Relaxed surfaces of Zr6Ni2N (C2/m)

Miller indices refer to the conventional cell with roughly a = 11.0 Å, b = 3.3 Å, c = 9.0 Å, beta = 91.7°. A slab's termination, or an adsorbate's site, needn't be the most stable one. Unless it was free, the lattice is the bulk crystal's, which may come from another functional.

A (001) slab (1 N, 2 Ni and 6 Zr atoms), relaxed in r2SCAN:
9
Lattice="3.3068 0 0 -1.6534 5.4781 0 0 0 22.8667" pbc="T T F"
Zr 1.653 1.628 7.759
Ni 0 2.681 9.202
Zr 1.653 4.798 9.243
Zr 1.653 1.43 10.933
N 0 0 11.433
Zr 0 4.048 11.934
Zr 0 0.68 13.623
Ni 1.653 2.797 13.664
Zr 0 3.85 15.108

A (001) slab with H added as an adsorbate (1 H, 2 N, 4 Ni and 12 Zr atoms), relaxed in r2SCAN with the first 12 atoms held:
19
Lattice="1.6534 5.4781 0 -6.6135 0 0 0 0 22.8667" pbc="T T F"
Zr -4.96 1.628 6.509
Zr -1.653 1.628 6.509
Ni -3.307 2.681 7.952
Ni 0 2.681 7.952
Zr -4.96 4.798 7.993
Zr -1.653 4.798 7.993
Zr -4.96 1.43 9.683
Zr -1.653 1.43 9.683
N -3.307 0 10.183
N 0 0 10.183
Zr -3.307 4.048 10.684
Zr 0 4.048 10.684
Zr -3.31 0.665 12.396
Zr 0.003 0.674 12.373
Ni -4.951 2.768 12.419
Ni -1.66 2.783 12.395
Zr 0.007 3.845 13.863
Zr -3.311 3.869 13.861
H -1.642 5.164 14.277

A (001) slab with H added as an adsorbate (1 H, 2 N, 4 Ni and 12 Zr atoms), relaxed in r2SCAN with the first 12 atoms held:
19
Lattice="1.6534 5.4781 0 -6.6135 0 0 0 0 22.8667" pbc="T T F"
Zr -4.96 1.628 6.509
Zr -1.653 1.628 6.509
Ni -3.307 2.681 7.952
Ni 0 2.681 7.952
Zr -4.96 4.798 7.993
Zr -1.653 4.798 7.993
Zr -4.96 1.43 9.683
Zr -1.653 1.43 9.683
N -3.307 0 10.183
N 0 0 10.183
Zr -3.307 4.048 10.684
Zr 0 4.048 10.684
Zr -3.358 0.648 12.387
Zr 0.045 0.675 12.383
Ni -4.914 2.832 12.384
Ni -1.695 2.783 12.42
H -4.969 0.328 13.735
Zr 0.004 3.803 13.829
Zr -3.308 3.826 13.928

A (001) slab with CO added as an adsorbate (1 C, 2 N, 4 Ni, 1 O and 12 Zr atoms), relaxed in r2SCAN with the first 12 atoms held:
20
Lattice="1.6534 5.4781 0 -6.6135 0 0 0 0 22.8667" pbc="T T F"
Zr -4.96 1.628 6.509
Zr -1.653 1.628 6.509
Ni -3.307 2.681 7.952
Ni 0 2.681 7.952
Zr -4.96 4.798 7.993
Zr -1.653 4.798 7.993
Zr -4.96 1.43 9.683
Zr -1.653 1.43 9.683
N -3.307 0 10.183
N 0 0 10.183
Zr -3.307 4.048 10.684
Zr 0 4.048 10.684
Ni -4.94 2.758 12.125
Zr 0.024 0.589 12.432
Ni -1.686 2.699 12.366
Zr -3.33 0.608 12.456
C -4.927 1.655 13.856
Zr 0.058 3.401 13.93
Zr -3.404 3.515 13.955
O -4.957 2.538 15.035

A (001) slab with CO added as an adsorbate (1 C, 2 N, 4 Ni, 1 O and 12 Zr atoms), relaxed in r2SCAN with the first 12 atoms held:
20
Lattice="1.6534 5.4781 0 -6.6135 0 0 0 0 22.8667" pbc="T T F"
Zr -4.96 1.628 6.509
Zr -1.653 1.628 6.509
Ni -3.307 2.681 7.952
Ni 0 2.681 7.952
Zr -4.96 4.798 7.993
Zr -1.653 4.798 7.993
Zr -4.96 1.43 9.683
Zr -1.653 1.43 9.683
N -3.307 0 10.183
N 0 0 10.183
Zr -3.307 4.048 10.684
Zr 0 4.048 10.684
Ni -4.858 2.728 12.324
Zr -3.29 0.646 12.371
Zr -0.032 0.64 12.439
Ni -1.756 2.745 12.355
Zr 0.062 3.693 13.919
Zr -3.359 3.908 13.997
C 1.534 5.348 14.39
O -5.041 4.385 15.349

A (001) slab (2 N, 4 Ni and 12 Zr atoms), relaxed in r2SCAN with the first 12 atoms held:
18
Lattice="1.6534 5.4781 0 -6.6135 0 0 0 0 22.8667" pbc="T T F"
Zr -4.96 1.628 6.509
Zr -1.653 1.628 6.509
Ni -3.307 2.681 7.952
Ni 0 2.681 7.952
Zr -4.96 4.798 7.993
Zr -1.653 4.798 7.993
Zr -4.96 1.43 9.683
Zr -1.653 1.43 9.683
N -3.307 0 10.183
N 0 0 10.183
Zr -3.307 4.048 10.684
Zr 0 4.048 10.684
Zr -3.307 0.683 12.371
Zr 0 0.681 12.375
Ni -4.962 2.8 12.416
Ni -1.649 2.8 12.417
Zr -3.305 3.853 13.853
Zr 0.001 3.854 13.86

A (001) slab (1 N, 2 Ni and 6 Zr atoms), relaxed in RPBE:
9
Lattice="3.3359 0 0 -1.668 5.5236 0 0 0 22.9668" pbc="T T F"
Zr 1.668 1.606 7.767
Ni 0 2.7 9.226
Zr 1.668 4.844 9.282
Zr 1.668 1.439 10.98
N 0 0 11.483
Zr 0 4.084 11.987
Zr 0 0.68 13.685
Ni 1.668 2.824 13.741
Zr 0 3.918 15.2

A (001) slab with H added as an adsorbate (1 H, 3 N, 6 Ni and 18 Zr atoms), relaxed in RPBE with the first 15 atoms held:
28
Lattice="-5.0039 5.5236 0 -5.0039 -5.5236 0 0 0 22.9668" pbc="T T F"
Zr -8.34 1.606 6.517
Zr -5.004 1.606 6.517
Zr -1.668 1.606 6.517
Ni -5.004 -2.824 7.976
Zr -6.672 -0.68 8.032
Zr -3.336 -0.68 8.032
Ni -6.672 2.7 7.976
Ni -3.336 2.7 7.976
Zr -5.004 4.844 8.032
Zr -8.34 1.439 9.73
Zr -5.004 1.439 9.73
Zr -1.668 1.439 9.73
N -6.672 0 10.233
N -3.336 0 10.233
N 0 0 10.233
Zr -8.341 -1.44 10.741
Zr -5.004 -1.445 10.723
Zr -1.667 -1.44 10.741
Zr -6.674 0.669 12.434
Zr -3.333 0.669 12.434
Zr -5.004 -4.85 12.458
Ni -6.694 -2.718 12.484
Ni -3.313 -2.718 12.484
Ni -5.004 2.812 12.479
Zr -5.004 -1.631 13.916
Zr -8.347 -1.607 13.975
Zr -1.66 -1.607 13.975
H -5.004 5.251 14.366

A (001) slab with H added as an adsorbate (1 H, 3 N, 6 Ni and 18 Zr atoms), relaxed in RPBE with the first 15 atoms held:
28
Lattice="-5.0039 5.5236 0 -5.0039 -5.5236 0 0 0 22.9668" pbc="T T F"
Zr -8.34 1.606 6.517
Zr -5.004 1.606 6.517
Zr -1.668 1.606 6.517
Ni -5.004 -2.824 7.976
Zr -6.672 -0.68 8.032
Zr -3.336 -0.68 8.032
Ni -6.672 2.7 7.976
Ni -3.336 2.7 7.976
Zr -5.004 4.844 8.032
Zr -8.34 1.439 9.73
Zr -5.004 1.439 9.73
Zr -1.668 1.439 9.73
N -6.672 0 10.233
N -3.336 0 10.233
N 0 0 10.233
Zr -8.347 -1.438 10.726
Zr -4.997 -1.438 10.726
Zr -1.668 -1.447 10.74
Zr -6.672 0.667 12.423
Zr -5.052 -4.871 12.455
Ni -6.672 -2.671 12.452
Ni -3.337 -2.721 12.486
Zr -3.288 0.653 12.455
Ni -5.003 2.803 12.486
H -1.668 0.343 13.829
Zr -8.341 -1.618 13.935
Zr -5.003 -1.618 13.935
Zr -1.668 -1.669 13.995

A (001) slab with H added as an adsorbate (1 H, 3 N, 6 Ni and 18 Zr atoms), relaxed in RPBE with the first 15 atoms held:
28
Lattice="-5.0039 5.5236 0 -5.0039 -5.5236 0 0 0 22.9668" pbc="T T F"
Zr -8.34 1.606 6.517
Zr -5.004 1.606 6.517
Zr -1.668 1.606 6.517
Ni -5.004 -2.824 7.976
Zr -6.672 -0.68 8.032
Zr -3.336 -0.68 8.032
Ni -6.672 2.7 7.976
Ni -3.336 2.7 7.976
Zr -5.004 4.844 8.032
Zr -8.34 1.439 9.73
Zr -5.004 1.439 9.73
Zr -1.668 1.439 9.73
N -6.672 0 10.233
N -3.336 0 10.233
N 0 0 10.233
Zr -8.34 -1.446 10.75
Zr -5.005 -1.435 10.746
Zr -1.667 -1.435 10.746
Zr -4.996 -4.85 12.44
Ni -3.336 -2.698 12.45
Zr -6.679 0.674 12.44
Zr -3.336 0.718 12.407
Ni -6.608 -2.703 12.511
Ni -5.068 2.821 12.511
Zr -8.34 -1.666 13.926
Zr -4.887 -1.568 14.027
Zr -1.785 -1.568 14.027
H -3.336 -1.523 15.428

A (001) slab with CO added as an adsorbate (1 C, 3 N, 6 Ni, 1 O and 18 Zr atoms), relaxed in RPBE with the first 15 atoms held:
29
Lattice="-5.0039 5.5236 0 -5.0039 -5.5236 0 0 0 22.9668" pbc="T T F"
Zr -8.34 1.606 6.517
Zr -5.004 1.606 6.517
Zr -1.668 1.606 6.517
Ni -5.004 -2.824 7.976
Zr -6.672 -0.68 8.032
Zr -3.336 -0.68 8.032
Ni -6.672 2.7 7.976
Ni -3.336 2.7 7.976
Zr -5.004 4.844 8.032
Zr -8.34 1.439 9.73
Zr -5.004 1.439 9.73
Zr -1.668 1.439 9.73
N -6.672 0 10.233
N -3.336 0 10.233
N 0 0 10.233
Zr -8.35 -1.445 10.697
Zr -4.994 -1.445 10.697
Zr -1.668 -1.445 10.742
Ni -6.672 -2.799 12.146
Zr -6.672 0.582 12.437
Zr -5.007 -4.899 12.47
Ni -3.237 -2.743 12.505
Zr -3.333 0.625 12.47
Ni -5.103 2.781 12.505
Zr -5.078 -1.939 13.95
Zr -3.262 3.585 13.95
C -6.672 -3.621 13.999
Zr -1.668 -1.611 14.091
O -1.668 0.503 14.21

A (001) slab with CO added as an adsorbate (1 C, 3 N, 6 Ni, 1 O and 18 Zr atoms), relaxed in RPBE with the first 15 atoms held:
29
Lattice="-5.0039 5.5236 0 -5.0039 -5.5236 0 0 0 22.9668" pbc="T T F"
Zr -8.34 1.606 6.517
Zr -5.004 1.606 6.517
Zr -1.668 1.606 6.517
Ni -5.004 -2.824 7.976
Zr -6.672 -0.68 8.032
Zr -3.336 -0.68 8.032
Ni -6.672 2.7 7.976
Ni -3.336 2.7 7.976
Zr -5.004 4.844 8.032
Zr -8.34 1.439 9.73
Zr -5.004 1.439 9.73
Zr -1.668 1.439 9.73
N -6.672 0 10.233
N -3.336 0 10.233
N 0 0 10.233
Zr -5.004 -1.448 10.729
Zr -8.351 -1.437 10.754
Zr -1.657 -1.437 10.754
Ni -6.749 -2.728 12.427
Ni -3.259 -2.728 12.427
Zr -6.622 0.642 12.43
Zr -3.385 0.642 12.43
Zr -5.004 -4.865 12.543
Ni -5.004 2.774 12.481
Zr -5.004 -1.77 13.899
Zr -8.41 -1.594 14.078
Zr -1.598 -1.594 14.078
C -5.004 5.5 14.528
O -5.004 4.557 15.526

A (001) slab (3 N, 6 Ni and 18 Zr atoms), relaxed in RPBE with the first 15 atoms held:
27
Lattice="-5.0039 5.5236 0 -5.0039 -5.5236 0 0 0 22.9668" pbc="T T F"
Zr -8.34 1.606 6.517
Zr -5.004 1.606 6.517
Zr -1.668 1.606 6.517
Ni -5.004 -2.824 7.976
Zr -6.672 -0.68 8.032
Zr -3.336 -0.68 8.032
Ni -6.672 2.7 7.976
Ni -3.336 2.7 7.976
Zr -5.004 4.844 8.032
Zr -8.34 1.439 9.73
Zr -5.004 1.439 9.73
Zr -1.668 1.439 9.73
N -6.672 0 10.233
N -3.336 0 10.233
N 0 0 10.233
Zr -8.34 -1.439 10.738
Zr -5.004 -1.439 10.738
Zr -1.668 -1.438 10.737
Zr -5.003 -4.842 12.433
Zr -6.672 0.68 12.432
Zr -3.337 0.682 12.433
Ni -6.672 -2.702 12.488
Ni -3.333 -2.7 12.487
Ni -5.006 2.824 12.487
Zr -8.34 -1.61 13.949
Zr -5.003 -1.61 13.949
Zr -1.668 -1.603 13.949

A (001) slab (2 N, 4 Ni and 12 Zr atoms), relaxed in r2SCAN:
18
Lattice="3.3068 0 0 -1.6534 5.4781 0 0 0 31.807" pbc="T T F"
Zr 1.653 1.605 7.742
Ni 0 2.651 9.187
Zr 1.653 4.772 9.237
Zr 1.653 1.404 10.923
N 1.653 5.451 11.417
Zr 0 4.005 11.954
Zr 0 0.697 13.598
Ni 1.653 2.777 13.672
Zr 0 3.833 15.361
Zr 1.653 1.306 16.446
Ni 0 2.362 18.135
Zr 1.653 4.441 18.209
Zr 1.653 1.133 19.853
N 1.653 5.165 20.39
Zr 0 3.734 20.884
Zr 0 0.367 22.57
Ni 1.653 2.487 22.621
Zr 0 3.533 24.065

A (10-1) slab (3 N, 6 Ni and 18 Zr atoms), relaxed in r2SCAN:
27
Lattice="3.3068 0 0 0 13.8793 0 0 0 24.7232" pbc="T T F"
Zr 1.653 7.857 7.732
Zr 0 10.566 7.695
Zr 1.653 4.379 8.442
Ni 0 13.108 8.718
Ni 0 6.185 8.896
N 1.653 9.766 8.868
Zr 1.653 1.153 9.376
Zr 1.653 11.702 10.129
Zr 0 8.961 10.222
Zr 0 3.526 11.053
Zr 1.653 6.314 11.074
Zr 0 0.059 11.745
Ni 1.653 9.068 12.319
Ni 1.653 1.93 12.404
N 0 5.499 12.362
Zr 0 10.939 12.978
Zr 1.653 4.684 13.649
Zr 0 7.472 13.67
Zr 0 2.037 14.501
Zr 1.653 13.175 14.594
Zr 1.653 9.845 15.347
Ni 0 4.813 15.827
N 1.653 1.232 15.855
Ni 0 11.77 16.005
Zr 1.653 6.619 16.281
Zr 0 0.432 17.028
Zr 1.653 3.141 16.991

A (203) slab (4 N, 8 Ni and 24 Zr atoms), relaxed in r2SCAN:
36
Lattice="3.3068 0 0 -1.6534 19.0078 0 0 0 24.1479" pbc="T T F"
Ni 1.653 12.85 7.786
Zr 0 7.734 7.945
N 1.653 9.231 7.977
Zr 0 4.161 8.249
Zr 0 10.733 8.282
Zr 1.653 17.664 8.265
Zr 0 14.722 8.541
Zr 1.653 1.258 8.596
Ni 1.653 5.922 8.948
Ni 0 17.62 10.166
Zr 1.653 8.928 10.347
Zr 1.653 12.639 10.404
N 0 14.18 10.694
Zr 1.653 3.34 10.78
Zr 0 6.032 10.976
Zr 1.653 15.685 11.028
Zr 0 0.451 11.188
Ni 0 10.765 11.285
Ni 0 3.408 12.863
Zr 0 13.723 12.96
Zr 0 17.496 13.12
Zr 0 8.142 13.171
Zr 1.653 10.834 13.368
N 1.653 19.001 13.454
Zr 1.653 1.535 13.744
Zr 1.653 5.246 13.8
Ni 1.653 15.561 13.981
Ni 1.653 8.252 15.2
Zr 1.653 12.916 15.552
Zr 1.653 18.459 15.607
Zr 0 3.441 15.866
Zr 0 10.012 15.899
Zr 0 15.517 15.883
N 1.653 4.943 16.171
Zr 0 6.44 16.203
Ni 1.653 1.324 16.362

A (310) slab (5 N, 10 Ni and 30 Zr atoms), relaxed in r2SCAN:
45
Lattice="7.39 0 0 -0.2519 8.9433 0 0 0 26.2082" pbc="T T F"
Ni 1.08 6.804 7.693
Zr 3.657 6.926 7.83
Zr 6.319 8.54 8.03
Zr 6.569 5.123 8.105
N 4.436 0.089 8.153
Zr 2.279 0.575 8.525
Zr 2.088 3.965 8.556
Ni 0.224 2.304 8.805
Zr 4.954 2.231 8.852
Ni 6.216 6.82 9.864
Zr 1.478 6.812 10.133
Zr 4.315 5.056 10.405
Zr 4.162 8.456 10.461
N 2.217 0.077 10.656
Zr 0.018 0.586 10.899
Zr 7.27 4.015 10.866
Zr 2.762 2.219 11.152
Ni 5.392 2.27 11.392
Ni 3.925 6.702 12.438
Zr 6.591 6.782 12.543
Zr 1.909 8.441 12.83
Zr 2.034 5.005 12.892
N 0 0 13.104
Zr 5.104 3.938 13.316
Zr 5.229 0.502 13.378
Zr 0.547 2.161 13.665
Ni 3.214 2.241 13.77
Ni 1.747 6.673 14.816
Zr 4.377 6.724 15.056
Zr -0.132 4.929 15.342
Zr 7.12 8.357 15.309
N 4.921 8.866 15.552
Zr 2.976 0.487 15.747
Zr 2.823 3.887 15.803
Zr 5.66 2.131 16.076
Ni 0.923 2.123 16.344
Ni 6.914 6.639 17.403
Zr 2.184 6.713 17.357
Zr 5.051 4.978 17.652
Zr 4.859 8.369 17.683
Zr 0.569 3.82 18.103
N 2.702 8.854 18.056
Zr 0.819 0.403 18.178
Zr 3.481 2.018 18.378
Ni 6.058 2.14 18.515
